Relaxed point defects in SrMn7O12 (Im-3)

Each is one defect in a periodic cell, named by the atoms that it adds and removes. Nearby atoms may have rearranged, and its site needn't be the most stable one. Unless it was free, the lattice is the bulk crystal's, which may come from another functional.

One interstitial O atom (Mn21O37Sr3, net moment 81 μB), relaxed in r2SCAN with the lattice free:
61
Lattice="0.0059 0.0255 -7.4436 11.0061 3.6598 3.7 -21.9499 -14.8069 -14.8177" pbc="T T T"
Mn -14.612 -11.191 -18.559
O -15.995 -11.15 -17.214
O -13.241 -11.146 -17.216
O -18.328 -12.438 -16.263
O -10.998 -9.775 -16.297
O -8.809 -9.151 -15.004
Mn -14.615 -11.15 -14.861
O -15.956 -12.549 -14.842
Mn -11.004 -11.102 -14.843
O -13.288 -9.738 -14.843
O -18.298 -12.423 -13.478
O -9.66 -7.273 -13.459
O -10.994 -9.776 -13.406
Mn -12.796 -9.252 -12.989
Mn -5.422 -5.592 -12.991
Mn -9.158 -9.253 -12.941
O -15.992 -11.166 -12.469
O -13.235 -11.156 -12.45
O -7.26 -6.102 -12.546
Mn -7.208 -7.437 -11.162
O -4.931 -6.077 -11.151
O -12.326 -8.763 -11.137
O -9.7 -8.786 -11.14
O -7.26 -6.087 -9.768
O -1.369 -3.679 -9.818
Mn -9.184 -9.159 -9.392
Mn -12.798 -9.264 -9.265
Mn -5.411 -5.615 -9.314
Mn 1.867 -1.872 -9.266
O -3.596 -5.057 -8.867
O -9.653 -7.295 -8.816
Mn -0.003 -3.692 -7.464
Sr -7.203 -7.401 -7.418
O -5.842 -5.172 -7.442
Mn -3.597 -3.739 -7.436
O -1.32 -2.302 -7.441
O 1.327 -2.305 -7.423
Mn 3.683 -0.113 -7.407
Sr -0.005 0.003 -7.434
O 5.096 -0.054 -6.092
O 2.33 -0.032 -6.053
O -3.6 -5.069 -6.004
Mn -1.831 -1.854 -5.576
Mn 1.867 -1.863 -5.584
Mn 5.484 1.812 -5.603
O 0.005 -1.307 -5.102
O 7.342 1.284 -5.12
O -1.374 -3.701 -5.043
Mn 3.786 -0.238 -3.786
O 4.897 1.339 -3.754
Sr -3.645 -3.719 -3.713
Mn 0.013 -3.618 -3.706
O 2.498 -1.632 -3.714
O 2.113 0.629 -3.539
O 0.002 -1.312 -2.336
O 7.336 1.263 -2.35
Mn -1.834 -1.854 -1.859
Mn 5.466 1.777 -1.888
O 5.059 -0.085 -1.347
O 2.277 -0.149 -1.204
O 8.652 2.262 -0.019

One O vacancy (Mn28O47Sr4, net moment 110 μB), relaxed in r2SCAN:
79
Lattice="7.395 7.395 0 0 -7.395 7.395 7.395 0 -7.395" pbc="T T T"
O 11.118 5.03 -5.995
Mn 9.348 1.847 -5.571
Mn 12.96 5.562 -5.539
O 7.395 -1.201 -5.191
O 8.76 3.613 -5.014
O 13.429 3.717 -5.005
Mn 7.395 -3.733 -3.653
Mn 3.73 -0.018 -3.69
Mn 11.06 -0.018 -3.69
O 5.096 1.358 -3.728
O 9.694 1.358 -3.728
O 12.395 1.382 -3.694
Sr 11.11 3.694 -3.687
O 9.786 5.99 -3.698
O 12.458 5.987 -3.683
Mn 7.395 -0.051 -3.618
O 8.796 3.721 -2.359
O 7.395 1.366 -2.279
O 13.382 3.653 -2.342
O 7.395 -1.431 -2.209
Mn 9.26 5.55 -1.856
Mn 5.557 -1.895 -1.808
Mn 9.233 -1.895 -1.808
Mn 12.921 1.825 -1.84
Mn 5.567 1.856 -1.839
Mn 9.223 1.856 -1.839
O 11.056 2.363 -1.381
O 11.103 5.026 -1.389
O 2.326 -0.011 -1.333
O 5.115 -0.02 -1.327
O 9.675 -0.02 -1.327
O 12.464 -0.011 -1.333
O 6.082 -5.149 0.047
O 8.708 -5.149 0.047
O 6.062 -2.345 0.036
O 8.728 -2.345 0.036
Mn 3.728 -0.021 -0.005
Sr 7.395 -0.026 0.012
Mn 11.062 -0.021 -0.005
O 6.08 2.312 0.012
O 8.71 2.312 0.012
Mn 3.808 3.71 0
Mn 7.395 3.706 0.006
Mn 10.982 3.71 0
O 6.05 5.085 -0.002
O 8.74 5.085 -0.002
Mn 7.395 -3.735 0.07
O 2.32 0.017 1.325
O 5.109 -0.005 1.329
O 9.681 -0.005 1.329
O 12.47 0.017 1.325
O 3.672 -2.365 1.4
O 3.815 2.396 1.395
O 10.975 2.396 1.395
Mn 5.442 -5.548 1.824
Mn 5.534 -1.87 1.855
Mn 9.256 -1.87 1.855
Mn 1.83 -1.833 1.856
Mn 5.577 1.851 1.858
Mn 9.213 1.851 1.858
O 7.395 -1.379 2.338
O 7.395 1.308 2.315
O 6.03 -3.782 2.381
O 1.361 -3.678 2.39
O 2.395 -6.013 3.701
Sr 3.68 -3.701 3.708
Mn 7.395 -3.626 3.726
O 2.332 -1.408 3.712
O 5.004 -1.405 3.697
Mn 7.395 -0.021 3.705
O 5.994 -3.674 5.036
O 1.408 -3.742 5.053
O 7.395 -1.341 5.091
O 7.395 1.316 5.085
Mn 5.53 -1.845 5.539
Mn 1.869 -5.57 5.555
O 3.734 -5.032 6.014
O 3.687 -2.369 6.006
Sr 7.395 -0.033 7.325
